Relaxed structures: Pm-3n Nb3Ge(110) on Fm-3m VN(100)

2 cells of Nb3Ge(110) on 9 of VN(100), with [1-1-1] along [011]; the film is strained by +3.7% and −2.2% in the plane and −0.4% along its normal. The learned potential PET-MAD placed the film on the substrate, for up to three pairs of terminations. DFT then relaxed up to 6 Å on each side of the interface, with the rest of the substrate held and the rest of the film rigid, and the same atoms of each slab alone.

The interface (16 Ge, 54 N, 48 Nb and 54 V atoms), relaxed in r2SCAN+rVV10:
172
Lattice="-8.6962 0 0 -2.8987 -8.6962 0 0 0 38.4" pbc="T T F"
N -11.59 -8.693 6.509
N -8.692 -8.693 6.509
N -5.793 -8.693 6.509
N -8.692 -5.794 6.509
N -5.793 -5.794 6.509
N -2.894 -5.794 6.509
N -8.692 -2.896 6.509
N -5.793 -2.896 6.509
N -2.894 -2.896 6.509
V -10.145 -7.246 6.757
V -7.246 -7.246 6.757
V -4.348 -7.246 6.757
V -7.246 -4.347 6.757
V -4.348 -4.347 6.757
V -1.449 -4.347 6.757
V -7.246 -1.448 6.757
V -4.348 -1.448 6.757
V -1.449 -1.448 6.757
V -8.694 -5.801 8.559
V -5.795 -5.801 8.559
V -2.897 -5.801 8.559
V -8.694 -2.903 8.559
V -5.795 -2.903 8.559
V -2.897 -2.903 8.559
V -8.694 -0.004 8.559
V -5.795 -0.004 8.559
V -2.897 -0.004 8.559
N -10.142 -7.249 8.67
N -7.243 -7.249 8.67
N -4.344 -7.249 8.67
N -10.142 -4.351 8.67
N -7.243 -4.351 8.67
N -4.344 -4.351 8.67
N -7.243 -1.452 8.67
N -4.344 -1.452 8.67
N -1.445 -1.452 8.67
V -10.146 -7.247 10.705
V -7.247 -7.247 10.705
V -4.348 -7.247 10.705
N -8.696 -5.798 10.705
N -5.798 -5.798 10.705
N -2.899 -5.798 10.705
V -7.247 -4.348 10.705
V -4.348 -4.348 10.705
V -1.449 -4.348 10.705
N -8.696 -2.899 10.705
N -5.798 -2.899 10.705
N -2.899 -2.899 10.705
V -7.247 -1.449 10.705
V -4.348 -1.449 10.705
V -1.449 -1.449 10.705
N -5.798 0 10.705
N -2.899 0 10.705
N 0 0 10.705
V -8.69 -5.992 12.647
V -2.902 -3.097 12.647
V -3.066 -8.674 12.663
V -8.712 -8.514 12.678
V -5.716 -5.932 12.668
V -2.889 -5.586 12.674
N -10.018 -4.347 12.735
V -8.468 -2.907 12.675
V -6.02 -2.893 12.663
N -4.352 -1.456 12.71
N -1.463 -1.521 12.741
V -2.818 -0.011 12.692
N -7.175 -7.269 12.773
N -10.248 -7.229 12.764
N -4.291 -7.208 12.794
N -7.24 -4.475 12.766
N -4.447 -4.34 12.765
N -7.248 -1.319 12.751
N -8.682 -2.902 14.735
N -5.82 -2.87 14.728
N -2.902 -2.942 14.671
N -8.649 -8.663 14.766
N -5.782 -8.637 14.795
N -8.742 -5.83 14.771
N -5.749 -5.808 14.797
N -2.924 -5.797 14.8
V -10.134 -4.404 14.786
V -7.273 -4.397 14.828
V -1.504 -1.467 14.817
V -7.212 -1.384 14.814
V -4.269 -1.426 14.755
N -0.037 -0.052 14.78
V -10.224 -7.343 14.859
V -7.236 -7.099 14.88
V -4.418 -4.318 14.867
V -4.274 -7.262 14.997
V -2.869 -2.836 16.596
V -5.893 -3.091 16.695
V -8.594 -2.709 16.696
V -5.933 -0.092 16.737
N -7.219 -7.304 16.807
N -10.162 -7.168 16.801
V -5.759 -5.779 16.785
V -8.549 -5.702 16.753
V -3.051 -5.601 16.786
N -10.122 -4.32 16.807
N -4.385 -1.476 16.797
V -2.797 -0.231 16.758
V -8.657 -0.034 16.774
N -4.332 -7.266 17.038
N -7.278 -4.332 16.975
N -4.378 -4.227 17.027
N -7.197 -1.479 16.957
N -1.379 -1.529 16.992
Nb -1.342 -3.579 18.745
Nb -4.444 -2.264 18.738
Nb -7.138 -7.518 18.798
Nb -10.24 -6.989 18.796
Nb -4.334 -7.29 19.122
Nb -7.232 -2.94 19.498
Nb -5.719 -4.995 19.635
Nb -8.712 -0.863 19.628
Nb -8.689 -5.646 20.44
Nb -5.769 -0.2 20.442
Nb -2.889 -4.575 20.463
Nb -2.877 -1.284 20.45
Ge -10.892 -7.316 21.427
Ge -6.468 -7.232 21.426
Ge -9.413 -2.941 21.413
Ge -5.047 -2.903 21.415
Nb -4.321 -5.588 22.231
Nb -7.244 -4.559 22.229
Nb -7.214 -1.292 22.225
Nb -1.443 -0.266 22.224
Nb -10.119 -5.104 23.131
Nb -4.335 -0.748 23.129
Nb -8.68 -7.276 23.222
Nb -2.882 -2.927 23.216
Nb -2.886 -7.807 24.066
Nb -5.773 -6.744 24.061
Nb -5.785 -3.459 24.066
Nb -8.672 -2.396 24.061
Ge -7.954 -5.101 24.965
Ge -3.605 -5.103 24.963
Ge -6.504 -0.755 24.963
Ge -2.156 -0.753 24.965
Nb -7.235 -7.806 25.864
Nb -10.12 -6.744 25.867
Nb -1.437 -3.458 25.864
Nb -4.323 -2.396 25.867
Nb -4.33 -7.274 26.746
Nb -7.229 -2.926 26.746
Nb -5.781 -5.098 26.796
Nb -8.679 -0.75 26.796
Nb -8.689 -5.634 27.702
Nb -2.869 -4.565 27.701
Nb -2.892 -1.286 27.702
Nb -5.767 -0.217 27.701
Ge -10.839 -7.259 28.568
Ge -6.519 -7.289 28.565
Ge -9.418 -2.941 28.565
Ge -5.042 -2.911 28.568
Nb -4.414 -5.697 29.458
Nb -7.147 -4.495 29.462
Nb -7.313 -1.349 29.458
Nb -1.349 -0.147 29.462
Nb -8.677 -7.272 30.405
Nb -10.126 -5.099 30.356
Nb -2.88 -2.924 30.405
Nb -4.329 -0.751 30.356
Nb -2.784 -7.728 31.339
Nb -5.87 -6.813 31.336
Nb -5.682 -3.38 31.339
Nb -8.769 -2.465 31.336
Ge -7.915 -5.054 31.946
Ge -3.642 -5.142 31.948
Ge -6.54 -0.794 31.948
Ge -2.117 -0.706 31.946

The strained slab of Pm-3n Nb3Ge(110) alone (16 Ge and 48 Nb atoms), relaxed in r2SCAN+rVV10:
64
Lattice="-8.6962 0 0 -2.8987 -8.6962 0 0 0 26.88" pbc="T T F"
Nb -7.034 -7.673 6.873
Nb -10.357 -6.915 6.873
Nb -1.236 -3.325 6.873
Nb -4.561 -2.566 6.873
Nb -4.35 -7.29 7.761
Nb -5.801 -5.117 7.766
Nb -7.248 -2.942 7.761
Nb -8.699 -0.768 7.766
Nb -8.75 -5.714 8.367
Nb -2.848 -4.521 8.365
Nb -2.953 -1.366 8.366
Nb -5.746 -0.174 8.366
Ge -10.854 -7.286 9.499
Ge -6.543 -7.297 9.498
Ge -9.441 -2.949 9.498
Ge -5.056 -2.938 9.499
Nb -4.354 -5.643 10.309
Nb -7.244 -4.592 10.31
Nb -7.253 -1.295 10.309
Nb -1.446 -0.244 10.31
Nb -10.147 -5.117 11.187
Nb -4.349 -0.769 11.187
Nb -8.698 -7.292 11.273
Nb -2.901 -2.944 11.273
Nb -2.906 -7.824 12.134
Nb -5.793 -6.761 12.129
Nb -5.805 -3.475 12.134
Nb -8.691 -2.412 12.129
Ge -7.974 -5.117 13.032
Ge -3.625 -5.12 13.031
Ge -6.523 -0.771 13.031
Ge -2.176 -0.769 13.032
Nb -7.254 -7.823 13.931
Nb -10.14 -6.761 13.934
Nb -1.457 -3.474 13.931
Nb -4.343 -2.413 13.934
Nb -4.35 -7.29 14.813
Nb -7.249 -2.942 14.813
Nb -5.8 -5.115 14.864
Nb -8.699 -0.766 14.864
Nb -8.709 -5.65 15.769
Nb -2.888 -4.581 15.769
Nb -2.912 -1.302 15.769
Nb -5.787 -0.233 15.769
Ge -10.859 -7.275 16.636
Ge -6.539 -7.305 16.632
Ge -9.438 -2.957 16.632
Ge -5.061 -2.927 16.636
Nb -4.434 -5.713 17.526
Nb -7.166 -4.512 17.529
Nb -7.333 -1.365 17.526
Nb -1.369 -0.164 17.529
Nb -10.146 -5.115 18.423
Nb -4.348 -0.767 18.423
Nb -8.697 -7.288 18.473
Nb -2.899 -2.94 18.473
Nb -2.803 -7.744 19.406
Nb -5.89 -6.829 19.403
Nb -5.702 -3.396 19.406
Nb -8.789 -2.481 19.403
Ge -3.661 -5.158 20.015
Ge -7.935 -5.07 20.014
Ge -6.56 -0.81 20.015
Ge -2.137 -0.722 20.014

The interface (16 Ge, 54 N, 48 Nb and 54 V atoms), relaxed in r2SCAN+rVV10:
172
Lattice="-8.6962 0 0 -2.8987 -8.6962 0 0 0 40.32" pbc="T T F"
N -11.59 -8.693 7.299
N -8.692 -8.693 7.299
N -5.793 -8.693 7.299
N -8.692 -5.794 7.299
N -5.793 -5.794 7.299
N -2.894 -5.794 7.299
N -8.692 -2.896 7.299
N -5.793 -2.896 7.299
N -2.894 -2.896 7.299
V -10.145 -7.246 7.547
V -7.246 -7.246 7.547
V -4.348 -7.246 7.547
V -7.246 -4.347 7.547
V -4.348 -4.347 7.547
V -1.449 -4.347 7.547
V -7.246 -1.448 7.547
V -4.348 -1.448 7.547
V -1.449 -1.448 7.547
V -8.694 -5.801 9.349
V -5.795 -5.801 9.349
V -2.897 -5.801 9.349
V -8.694 -2.903 9.349
V -5.795 -2.903 9.349
V -2.897 -2.903 9.349
V -8.694 -0.004 9.349
V -5.795 -0.004 9.349
V -2.897 -0.004 9.349
N -10.142 -7.249 9.46
N -7.243 -7.249 9.46
N -4.344 -7.249 9.46
N -10.142 -4.351 9.46
N -7.243 -4.351 9.46
N -4.344 -4.351 9.46
N -7.243 -1.452 9.46
N -4.344 -1.452 9.46
N -1.445 -1.452 9.46
V -10.146 -7.247 11.495
V -7.247 -7.247 11.495
V -4.348 -7.247 11.495
N -8.696 -5.798 11.495
N -5.798 -5.798 11.495
N -2.899 -5.798 11.495
V -7.247 -4.348 11.495
V -4.348 -4.348 11.495
V -1.449 -4.348 11.495
N -8.696 -2.899 11.495
N -5.798 -2.899 11.495
N -2.899 -2.899 11.495
V -7.247 -1.449 11.495
V -4.348 -1.449 11.495
V -1.449 -1.449 11.495
N -5.798 0 11.495
N -2.899 0 11.495
N 0 0 11.495
V -5.583 -8.671 13.447
V -8.537 -5.808 13.449
V -2.922 -8.674 13.466
N -10.113 -7.253 13.493
N -7.237 -7.331 13.545
V -5.954 -5.78 13.485
V -2.906 -5.782 13.484
V -8.797 -2.981 13.462
V -2.898 -2.971 13.476
V -5.774 -2.754 13.482
N -4.246 -1.421 13.487
V -5.803 -0.162 13.503
N -4.34 -7.175 13.584
N -10.143 -4.421 13.563
N -7.239 -4.275 13.576
N -4.388 -4.338 13.575
N -7.319 -1.476 13.565
N -1.423 -1.485 13.562
N -8.706 -8.694 15.536
V -10.182 -7.12 15.497
N -8.679 -5.772 15.503
N -2.848 -2.893 15.502
V -4.407 -1.552 15.479
N -2.932 -0.031 15.508
N -11.553 -8.676 15.567
V -7.205 -7.239 15.595
N -5.803 -5.776 15.635
N -2.963 -5.802 15.608
N -5.827 -2.951 15.589
N -8.744 -2.882 15.629
V -4.379 -7.303 15.745
V -1.498 -4.384 15.719
V -7.295 -4.302 15.739
V -4.341 -4.349 15.709
V -7.24 -1.498 15.668
V -1.414 -1.334 15.693
V -3.102 -3.098 17.425
V -11.432 -8.65 17.549
V -5.744 -8.54 17.458
N -10.114 -7.2 17.504
V -8.536 -5.962 17.452
N -4.361 -1.482 17.489
V -5.911 -0.17 17.487
V -5.754 -5.982 17.613
V -3.002 -5.66 17.614
V -5.899 -2.906 17.605
V -8.688 -2.716 17.601
N -7.264 -7.387 17.697
N -1.463 -4.231 17.702
N -1.435 -1.34 17.728
N -7.33 -4.382 17.756
N -7.259 -1.462 17.791
N -4.239 -7.284 17.864
N -4.539 -4.382 17.903
Ge -3.781 -1.697 19.412
Ge -9.667 -6.399 19.55
Nb -1.38 -0.468 19.73
Nb -7.479 -7.861 19.808
Nb -7.328 -4.51 19.811
Nb -1.776 -3.853 19.773
Nb -4.553 -4.207 20.094
Nb -10.271 -8.555 20.846
Nb -5.947 -1.972 20.828
Nb -3.118 -6.403 20.884
Nb -5.93 -6.844 21.58
Nb -8.843 -2.608 21.551
Nb -8.704 -5.741 21.829
Nb -2.909 -1.407 21.755
Ge -8.05 -8.488 22.573
Ge -3.749 -8.517 22.622
Ge -2.283 -4.155 22.568
Ge -6.597 -4.116 22.575
Nb -4.485 -5.828 23.41
Nb -4.472 -2.502 23.424
Nb -7.381 -1.463 23.407
Nb -10.268 -6.869 23.458
Nb -7.348 -6.315 24.349
Nb -1.536 -1.987 24.33
Nb -5.898 -8.501 24.405
Nb -8.792 -4.138 24.422
Nb -2.979 -7.963 25.263
Nb -2.991 -4.678 25.268
Nb -5.878 -3.615 25.263
Nb -5.89 -0.33 25.268
Ge -9.507 -6.322 26.165
Ge -5.16 -6.319 26.167
Ge -8.059 -1.971 26.167
Ge -3.71 -1.974 26.165
Nb -7.327 -7.963 27.069
Nb -7.34 -4.677 27.066
Nb -1.529 -3.615 27.069
Nb -1.542 -0.329 27.066
Nb -10.233 -8.49 27.922
Nb -4.436 -4.142 27.922
Nb -2.984 -6.315 27.97
Nb -5.882 -1.967 27.97
Nb -5.905 -6.856 28.898
Nb -8.801 -5.798 28.919
Nb -8.804 -2.507 28.898
Nb -3.003 -1.45 28.919
Ge -8.06 -8.473 29.716
Ge -3.699 -8.486 29.716
Ge -6.598 -4.138 29.716
Ge -2.263 -4.125 29.716
Nb -4.36 -5.717 30.63
Nb -7.259 -1.369 30.63
Nb -10.29 -6.912 30.817
Nb -4.493 -2.563 30.817
Nb -5.866 -8.426 31.511
Nb -7.337 -6.292 31.504
Nb -8.765 -4.078 31.511
Nb -1.54 -1.944 31.504
Nb -2.914 -4.693 32.37
Nb -5.813 -0.345 32.37
Nb -3.174 -8.129 32.464
Nb -6.073 -3.781 32.464
Ge -5.108 -6.282 33.123
Ge -8.006 -1.934 33.123

The strained slab of Pm-3n Nb3Ge(110) alone (16 Ge and 48 Nb atoms), relaxed in r2SCAN+rVV10:
64
Lattice="-8.6962 0 0 -2.8987 -8.6962 0 0 0 28" pbc="T T F"
Ge -9.562 -6.331 6.996
Ge -3.764 -1.983 6.996
Nb -7.652 -8.199 7.685
Nb -1.855 -3.851 7.685
Nb -7.362 -4.77 7.786
Nb -1.56 -0.428 7.786
Nb -10.304 -8.46 8.645
Nb -4.506 -4.111 8.646
Nb -3.116 -6.323 8.679
Nb -6.015 -1.975 8.679
Nb -6.041 -6.94 9.374
Nb -8.939 -2.593 9.375
Nb -8.788 -5.769 9.518
Nb -2.992 -1.419 9.518
Ge -8.129 -8.516 10.412
Ge -3.792 -8.513 10.436
Ge -6.691 -4.165 10.436
Ge -2.331 -4.168 10.412
Nb -4.527 -5.835 11.24
Nb -7.426 -1.487 11.241
Nb -10.333 -6.861 11.254
Nb -4.535 -2.513 11.254
Nb -5.967 -8.508 12.238
Nb -7.405 -6.349 12.161
Nb -8.866 -4.16 12.239
Nb -1.607 -2.001 12.161
Nb -3.053 -7.987 13.097
Nb -3.065 -4.702 13.102
Nb -5.952 -3.639 13.097
Nb -5.964 -0.353 13.102
Ge -9.581 -6.346 13.999
Ge -5.234 -6.343 14
Ge -8.133 -1.995 14
Ge -3.784 -1.998 13.999
Nb -7.401 -7.987 14.902
Nb -7.414 -4.701 14.9
Nb -1.603 -3.639 14.902
Nb -1.616 -0.352 14.9
Nb -10.307 -8.514 15.756
Nb -3.058 -6.339 15.804
Nb -4.51 -4.166 15.756
Nb -5.956 -1.99 15.804
Nb -5.979 -6.88 16.732
Nb -8.878 -2.531 16.732
Nb -8.875 -5.822 16.753
Nb -3.077 -1.474 16.753
Ge -8.134 -8.497 17.55
Ge -3.773 -8.51 17.55
Ge -6.672 -4.161 17.55
Ge -2.337 -4.149 17.55
Nb -4.434 -5.741 18.463
Nb -7.332 -1.393 18.463
Nb -10.364 -6.935 18.651
Nb -4.567 -2.587 18.651
Nb -5.94 -8.45 19.345
Nb -7.411 -6.316 19.337
Nb -8.839 -4.102 19.345
Nb -1.614 -1.967 19.337
Nb -2.988 -4.717 20.204
Nb -5.887 -0.369 20.204
Nb -3.248 -8.153 20.298
Nb -6.146 -3.805 20.298
Ge -5.181 -6.306 20.956
Ge -8.08 -1.958 20.956
